Relaxed surfaces of RuBaHf7O16 (P1)

Miller indices refer to the conventional cell with roughly a = 6.4 Å, b = 6.4 Å, c = 9.7 Å, alpha = 109.3°, beta = 70.7°, gamma = 120.0°. A slab's termination, or an adsorbate's site, needn't be the most stable one. Unless it was free, the lattice is the bulk crystal's, which may come from another functional.

A (001) slab (2 Ba, 14 Hf, 32 O and 2 Ru atoms, net moment 6 μB), relaxed in r2SCAN with the first 28 atoms held:
50
Lattice="6.347 0 0 -3.1677 5.5458 0 0 0 33.7118" pbc="T T F"
Hf 0.815 1.881 12.209
Hf -1.991 3.936 12.172
Hf 1.181 5.376 12.192
O 2.217 0.363 12.753
O 4.992 1.79 12.772
O 2.363 3.487 12.761
O -1.774 3.802 14.345
O 0.838 2.159 14.356
O 0.958 5.217 14.358
Hf 2.051 0.227 14.937
Hf 5.174 1.709 14.945
Hf 2.375 3.703 14.919
O 3.185 1.877 15.347
O 0.004 0.038 15.412
O -0.731 5.274 16.844
O -0.957 2.316 16.868
O 1.829 3.548 16.921
Ba 0.029 0.122 18.018
Hf 0.029 3.776 18.034
Ru 3.2 2.204 18.14
O 0.893 2.284 19.223
O -1.727 3.683 19.182
O 0.861 5.24 19.218
O 3.2 1.906 20.545
O 0.031 0.053 20.669
Hf 4.367 0.262 21.115
Hf 1.192 1.702 21.135
Hf 4.006 3.753 21.152
O 2.339 2.809 7.757
O 5.121 1.632 8.265
Ba 0.244 3.753 8.5
Hf 3.303 2.08 9.191
Ru -0.338 0.779 9.738
O 4.058 0.279 10.204
O 1.485 1.726 10.221
O 4.042 3.529 10.249
O 0.004 0.03 11.655
O 0.027 3.727 11.725
O -0.807 5.323 21.65
O -0.96 2.179 21.83
O 1.887 3.649 21.852
O 4.329 0.133 23.162
O -2.27 4.113 23.247
O 1.011 1.425 23.255
Hf -0.807 5.515 23.74
Hf -0.967 1.786 24.013
Hf 2.186 3.851 24.028
O 3.248 2.002 24.53
O 0.056 3.659 24.507
O 5.844 0.04 25.02
